Relaxed crystal structures

SrFeTi(PO4)3 (R3c), relaxed in r2SCAN+U:
{"group": "R3c", "cell": {"a": 8.515, "c": 22.608}, "sites": [["Sr", "6a", 0, 0, 0.0006], ["Fe", "6a", 0, 0, 0.1484], ["Ti", "6a", 0, 0, 0.3492], ["P", "18b", -0.0011, 0.2881, 0.2478], ["O", "18b", 0.0386, 0.1935, 0.908], ["O", "18b", 0.0365, 0.2111, 0.1927], ["O", "18b", 0.1616, 0.4649, 0.9705], ["O", "18b", 0.1578, 0.4799, 0.2557]]}

Sr2Fe2O5 (Fmmm), relaxed in r2SCAN+U:
{"group": "Fmmm", "cell": {"a": 7.83, "b": 8.007, "c": 15.724}, "sites": [["Sr", "16m", 0, 0.2345, 0.143], ["Fe", "8d", 0.25, 0, 0.25], ["Fe", "8g", 0.3198, 0, 0], ["O", "8f", 0.25, 0.25, 0.25], ["O", "8h", 0, 0.3341, 0], ["O", "8i", 0, 0, 0.2581], ["O", "16n", 0.2274, 0, 0.1095]]}

SrFe2(P2O7)2 (P-1), relaxed in r2SCAN+U:
{"group": "P-1", "cell": {"a": 4.815, "b": 7.147, "c": 7.847, "alpha": 89.92, "beta": 87.62, "gamma": 72.84}, "sites": [["Sr", "1a", 0, 0, 0], ["Fe", "1b", 0, 0, 0.5], ["Fe", "1e", 0.5, 0.5, 0], ["P", "2i", 0.0362, 0.3794, 0.2446], ["P", "2i", 0.3815, 0.2307, 0.7012], ["O", "2i", 0.0895, 0.1932, 0.3444], ["O", "2i", 0.1116, 0.6473, 0.9202], ["O", "2i", 0.1793, 0.1008, 0.7077], ["O", "2i", 0.1897, 0.4473, 0.6509], ["O", "2i", 0.313, 0.4331, 0.2084], ["O", "2i", 0.3821, 0.8203, 0.4358], ["O", "2i", 0.4918, 0.2401, 0.8821]]}
